Relaxed structures from a DFT study of these cases:
- interstitial Cl in Ni2Si (Pnma)
- Cl on Si's site in Ni2Si (Pnma)
- Cl on Ni's site in Ni2Si (Pnma)

They can include metastable forms and reference structures, such as a clean host or a free molecule. Learned potentials proposed many of the starting structures, and made any amorphous part.

A periodic cell (ClNi127Si64), relaxed in r2SCAN:
192
Lattice="0 0 -14.0234 -9.8574 -7.398 -7.0117 -9.8574 7.398 7.0117" pbc="T T T"
Ni -10.698 -6.455 -17.944
Ni -9.018 -4.62 -17.116
Si -11.287 -4.618 -16.717
Si -6.369 -4.632 -16.728
Ni -12.54 -2.774 -16.077
Ni -7.617 -2.774 -16.074
Ni -10.058 -6.461 -15.453
Ni -15.012 -2.774 -15.464
Ni -10.074 -2.774 -15.46
Ni -5.147 -2.774 -15.487
Si -8.808 -4.613 -14.836
Si -13.765 -0.933 -14.822
Si -8.808 -0.936 -14.836
Si -3.901 -0.933 -14.811
Ni -11.495 -4.618 -14.439
Ni -6.527 -4.612 -14.444
Ni -16.428 -0.927 -14.445
Ni -11.495 -0.93 -14.439
Ni -6.527 -0.937 -14.444
Ni -1.622 -0.919 -14.401
Ni -13.169 -2.774 -13.598
Ni -8.224 -2.774 -13.599
Si -10.94 -6.452 -13.197
Si -15.846 -2.774 -13.224
Si -10.896 -2.774 -13.215
Si -5.947 -2.774 -13.22
Ni -9.643 -4.626 -12.59
Ni -14.587 -0.936 -12.571
Ni -9.643 -0.923 -12.59
Ni -4.716 -0.93 -12.558
Ni -12.11 -4.626 -11.955
Ni -7.177 -4.61 -11.96
Ni -17.047 -0.927 -11.964
Ni -12.11 -0.923 -11.955
Ni -7.177 -0.939 -11.96
Ni -2.265 -0.901 -11.959
Si -13.352 -2.774 -11.316
Si -8.436 -2.774 -11.324
Si -18.289 0.933 -11.335
Si -13.356 0.914 -11.301
Si -8.429 0.905 -11.341
Si -3.505 0.933 -11.308
Ni -10.691 -6.487 -10.915
Ni -15.625 -2.774 -10.944
Ni -10.705 -2.774 -10.932
Ni -5.754 -2.774 -10.939
Ni -15.623 0.926 -10.948
Ni -10.691 0.938 -10.915
Ni -5.776 0.92 -10.936
Ni -9.023 -4.619 -10.1
Ni -13.941 -0.932 -10.093
Ni -9.023 -0.929 -10.1
Ni -4.071 -0.923 -10.086
Ni -8.959 2.745 -10.109
Ni -13.942 2.776 -10.085
Ni -4.1 2.779 -10.091
Si -11.286 -4.624 -9.708
Si -6.346 -4.617 -9.72
Si -16.21 -0.921 -9.725
Si -11.286 -0.925 -9.708
Si -6.346 -0.932 -9.72
Si -1.43 -0.909 -9.744
Si -6.385 2.767 -9.718
Si -11.28 2.737 -9.629
Ni -12.53 -2.774 -9.066
Ni -7.6 -2.774 -9.082
Ni -17.452 0.93 -9.09
Ni -7.595 0.888 -9.061
Ni -2.674 0.937 -9.064
Ni -12.537 0.899 -9.044
Ni -12.562 4.624 -9.032
Ni -7.624 4.624 -9.021
Ni -14.991 -2.774 -8.459
Ni -5.126 -2.774 -8.473
Ni -14.99 0.935 -8.474
Ni -5.141 0.935 -8.46
Ni -10.121 4.624 -8.542
Ni -10.067 -6.454 -8.433
Ni -10.066 -2.774 -8.449
Ni -10.067 0.906 -8.433
Si -8.807 -4.615 -7.815
Si -13.768 -0.926 -7.805
Si -8.807 -0.933 -7.815
Si -3.917 -0.922 -7.804
Si -13.759 2.783 -7.799
Si -8.852 2.783 -7.822
Si -3.908 2.782 -7.811
Si -8.852 6.464 -7.822
Ni -1.65 -0.878 -7.452
Ni -11.495 -4.612 -7.425
Ni -6.534 -4.621 -7.437
Ni -16.381 -0.923 -7.436
Ni -11.495 -0.937 -7.425
Ni -6.534 -0.928 -7.437
Ni -11.48 2.768 -7.389
Ni -6.57 2.776 -7.433
Ni -13.173 -2.774 -6.587
Ni -8.22 -2.774 -6.595
Ni -13.178 0.925 -6.584
Ni -8.242 0.929 -6.602
Ni -3.345 0.938 -6.586
Ni -18.021 0.972 -6.619
Ni -13.163 4.624 -6.566
Ni -8.272 4.624 -6.579
Si -10.899 -6.457 -6.198
Si -15.829 -2.774 -6.205
Si -10.904 -2.774 -6.203
Si -5.949 -2.774 -6.222
Si -15.777 0.932 -6.217
Si -10.899 0.909 -6.198
Si -5.969 0.932 -6.216
Si -10.868 4.624 -6.239
Ni -9.65 -4.614 -5.576
Ni -14.574 -0.936 -5.555
Ni -9.65 -0.934 -5.576
Ni -4.727 -0.928 -5.562
Ni -9.657 2.765 -5.558
Ni -4.73 2.786 -5.559
Ni -9.657 6.483 -5.558
Ni -14.573 2.78 -5.547
Ni -7.194 -4.641 -4.97
Ni -17.031 -0.889 -4.981
Ni -7.194 -0.908 -4.97
Ni -7.19 2.777 -4.952
Ni -12.115 -4.623 -4.944
Ni -12.115 -0.925 -4.944
Ni -2.291 -0.888 -4.902
Ni -12.123 2.751 -4.947
Si -13.347 -2.774 -4.302
Si -8.427 -2.774 -4.316
Si -18.286 0.945 -4.329
Si -13.362 0.916 -4.297
Si -8.431 0.917 -4.323
Si -3.499 0.936 -4.289
Si -13.335 4.624 -4.291
Si -8.442 4.624 -4.295
Ni -10.737 4.624 -3.982
Ni -15.63 -2.774 -3.911
Ni -10.701 -2.774 -3.921
Ni -5.887 -2.774 -3.921
Ni -15.633 0.929 -3.924
Ni -10.698 0.907 -3.921
Ni -5.766 0.924 -3.936
Ni -13.957 -0.929 -3.079
Ni -9.018 -0.928 -3.092
Ni -4.084 -0.927 -3.074
Ni -13.928 2.772 -3.074
Ni -9.005 2.751 -3.104
Ni -4.083 2.781 -3.081
Ni -9.005 6.496 -3.104
Si -16.242 -0.917 -2.706
Si -11.287 -0.931 -2.693
Si -6.369 -0.917 -2.705
Si -11.287 2.759 -2.732
Si -6.353 2.77 -2.713
Si -1.423 -0.888 -2.617
Ni -12.532 0.913 -2.052
Ni -7.595 0.919 -2.079
Ni -12.501 4.624 -2.051
Ni -7.569 4.624 -2.076
Ni -17.452 0.962 -2.049
Ni -2.68 0.95 -2.033
Ni -9.985 4.624 -1.674
Ni -5.132 0.914 -1.462
Ni -14.998 0.915 -1.448
Ni -10.058 0.912 -1.429
Si -13.774 2.771 -0.793
Si -8.785 2.754 -0.831
Si -3.911 2.775 -0.793
Si -8.785 6.494 -0.831
Ni -11.508 2.727 -0.44
Ni -6.524 2.772 -0.425
Ni -18.1 0.92 0.41
Ni -13.203 0.911 0.426
Ni -8.163 0.877 0.393
Ni -3.321 0.925 0.428
Ni -13.14 4.624 0.404
Si -10.72 4.624 0.361
Ni -8.271 4.624 0.399
Si -15.827 0.918 0.795
Si -10.94 0.904 0.826
Si -5.919 0.918 0.794
Ni -9.606 2.653 1.357
Ni -14.585 2.778 1.45
Ni -9.606 6.594 1.357
Ni -4.717 2.786 1.457
Ni -7.174 2.738 2.03
Ni -12.149 2.738 2.109
Cl -10.824 4.624 2.498
Si -13.548 4.624 2.67
Si -8.197 4.624 2.764
Ni -8.959 6.502 3.915

A periodic cell (ClNi127Si64), relaxed in r2SCAN:
192
Lattice="0 0 -14.0234 -9.8574 -7.398 -7.0117 -9.8574 7.398 7.0117" pbc="T T T"
Ni -10.706 -6.473 -17.949
Ni -9.024 -4.623 -17.113
Si -11.294 -4.625 -16.731
Si -6.351 -4.626 -16.72
Ni -12.532 -2.774 -16.078
Ni -7.613 -2.782 -16.081
Ni -10.061 -6.46 -15.468
Ni -14.996 -2.766 -15.466
Ni -10.069 -2.772 -15.471
Ni -5.163 -2.766 -15.468
Si -8.817 -4.615 -14.833
Si -13.752 -0.923 -14.835
Si -8.817 -0.935 -14.831
Si -3.912 -0.934 -14.799
Ni -11.493 -4.607 -14.452
Ni -6.541 -4.625 -14.435
Ni -1.603 -0.951 -14.383
Ni -16.431 -0.922 -14.447
Ni -11.48 -0.923 -14.446
Ni -6.546 -0.934 -14.43
Ni -13.172 -2.761 -13.606
Ni -8.227 -2.773 -13.601
Si -10.936 -6.436 -13.231
Si -15.829 -2.766 -13.231
Si -10.896 -2.768 -13.228
Si -5.956 -2.78 -13.207
Ni -9.652 -4.618 -12.587
Ni -14.586 -0.919 -12.583
Ni -9.643 -0.924 -12.581
Ni -4.717 -0.933 -12.547
Ni -12.13 -4.576 -11.969
Ni -7.179 -4.615 -11.955
Ni -17.043 -0.912 -11.969
Ni -12.113 -0.909 -11.967
Ni -2.259 -0.929 -11.958
Ni -7.174 -0.931 -11.944
Si -8.423 -2.768 -11.319
Si -13.378 -2.746 -11.329
Si -18.294 0.93 -11.333
Si -13.336 0.944 -11.32
Si -8.452 0.898 -11.327
Si -3.476 0.917 -11.306
Ni -10.749 -6.42 -10.922
Ni -15.655 -2.761 -10.941
Ni -5.751 -2.779 -10.923
Ni -10.694 -2.749 -10.949
Ni -15.613 0.935 -10.948
Ni -5.736 0.902 -10.926
Ni -10.711 0.955 -10.929
Ni -9.006 -4.61 -10.102
Ni -13.948 -0.905 -10.105
Ni -9.025 -0.927 -10.092
Ni -4.058 -0.936 -10.075
Ni -13.933 2.787 -10.104
Ni -8.972 2.753 -10.103
Ni -4.068 2.769 -10.098
Si -11.257 -4.567 -9.712
Si -6.35 -4.622 -9.712
Si -16.219 -0.911 -9.723
Si -11.294 -0.907 -9.718
Si -6.332 -0.936 -9.705
Si -1.429 -0.928 -9.734
Si -11.279 2.802 -9.721
Si -6.348 2.752 -9.713
Ni -12.539 -2.753 -9.082
Ni -7.594 -2.771 -9.07
Ni -17.457 0.935 -9.089
Ni -12.532 0.931 -9.062
Ni -7.586 0.895 -9.068
Ni -2.663 0.921 -9.054
Ni -12.581 4.607 -9.004
Ni -7.593 4.592 -8.998
Ni -10.096 -6.525 -8.495
Ni -14.997 -2.762 -8.459
Ni -10.068 -2.763 -8.467
Ni -14.996 0.927 -8.467
Ni -10.062 0.917 -8.451
Ni -5.127 0.908 -8.452
Ni -5.116 -2.78 -8.426
Ni -10.096 4.562 -8.432
Si -8.859 -4.637 -7.82
Si -13.755 -0.921 -7.819
Si -8.818 -0.925 -7.811
Si -3.868 -0.942 -7.787
Si -13.78 2.777 -7.804
Si -8.815 2.765 -7.813
Si -3.911 2.783 -7.814
Si -8.862 6.441 -7.803
Ni -1.591 -0.927 -7.455
Ni -11.466 -4.613 -7.427
Ni -6.575 -4.624 -7.435
Ni -16.4 -0.927 -7.436
Ni -11.485 -0.927 -7.433
Ni -6.552 -0.934 -7.429
Ni -11.508 2.748 -7.429
Ni -6.539 2.766 -7.432
Ni -13.154 -2.769 -6.597
Ni -8.255 -2.783 -6.6
Ni -18.059 0.95 -6.611
Ni -13.178 0.923 -6.592
Ni -8.23 0.921 -6.594
Ni -3.35 0.945 -6.594
Ni -13.183 4.616 -6.556
Ni -8.243 4.615 -6.559
Si -10.872 -6.47 -6.211
Si -15.828 -2.778 -6.209
Si -10.885 -2.771 -6.211
Si -5.991 -2.785 -6.206
Si -15.797 0.922 -6.21
Si -10.898 0.917 -6.212
Si -5.959 0.921 -6.208
Si -10.894 4.585 -6.209
Ni -9.649 -4.622 -5.562
Ni -14.565 -0.938 -5.57
Ni -9.648 -0.926 -5.569
Ni -4.744 -0.949 -5.576
Ni -9.651 2.754 -5.566
Ni -4.735 2.793 -5.564
Ni -14.578 2.767 -5.543
Ni -9.654 6.458 -5.546
Ni -12.107 -4.634 -4.962
Ni -7.19 -4.635 -4.955
Ni -17.01 -0.911 -4.983
Ni -12.108 -0.918 -4.955
Ni -7.19 -0.924 -4.952
Ni -2.344 -0.821 -5.044
Ni -12.118 2.753 -4.952
Ni -7.188 2.769 -4.962
Si -13.313 -2.778 -4.31
Si -8.429 -2.777 -4.313
Si -18.298 0.949 -4.327
Si -13.365 0.914 -4.306
Si -8.422 0.916 -4.312
Si -3.518 0.983 -4.301
Si -13.335 4.612 -4.28
Si -8.416 4.622 -4.285
Ni -10.708 4.614 -3.954
Ni -15.587 -2.795 -3.914
Ni -10.707 -2.777 -3.926
Ni -5.821 -2.775 -3.919
Ni -15.63 0.923 -3.919
Ni -10.69 0.911 -3.929
Ni -5.777 0.924 -3.921
Ni -13.953 -0.936 -3.091
Ni -9.013 -0.931 -3.089
Ni -4.057 -0.902 -3.089
Ni -13.937 2.764 -3.072
Ni -8.996 2.76 -3.095
Ni -4.139 2.831 -3.091
Ni -9.006 6.486 -3.102
Si -16.236 -0.929 -2.705
Si -11.284 -0.93 -2.704
Si -6.364 -0.925 -2.694
Si -11.281 2.756 -2.73
Si -6.393 2.778 -2.713
Si -1.729 -0.771 -2.558
Ni -12.533 0.906 -2.07
Ni -7.597 0.915 -2.061
Ni -17.458 0.957 -2.051
Ni -2.731 1.11 -2.035
Ni -12.508 4.605 -2.042
Ni -7.591 4.633 -2.041
Ni -10.023 4.609 -1.581
Ni -14.999 0.922 -1.44
Ni -10.054 0.911 -1.446
Ni -5.143 0.909 -1.449
Si -13.749 2.77 -0.789
Si -8.808 2.761 -0.806
Si -3.916 2.791 -0.785
Si -8.799 6.482 -0.839
Ni -11.479 2.709 -0.455
Ni -6.535 2.773 -0.424
Ni -18.128 0.91 0.403
Ni -13.177 0.914 0.417
Ni -8.204 0.896 0.409
Ni -3.301 0.913 0.426
Ni -13.066 4.611 0.448
Ni -8.283 4.623 0.447
Si -10.751 4.552 0.544
Si -15.843 0.927 0.795
Si -10.901 0.915 0.817
Si -5.927 0.911 0.798
Ni -9.611 6.578 1.343
Ni -9.632 2.74 1.434
Ni -14.58 2.779 1.433
Ni -4.702 2.782 1.445
Ni -7.143 2.656 2.026
Ni -12.105 2.797 2.06
Si -13.451 4.632 2.684
Si -8.071 4.536 2.766
Cl -10.554 5.353 2.976
Ni -8.832 6.479 3.92
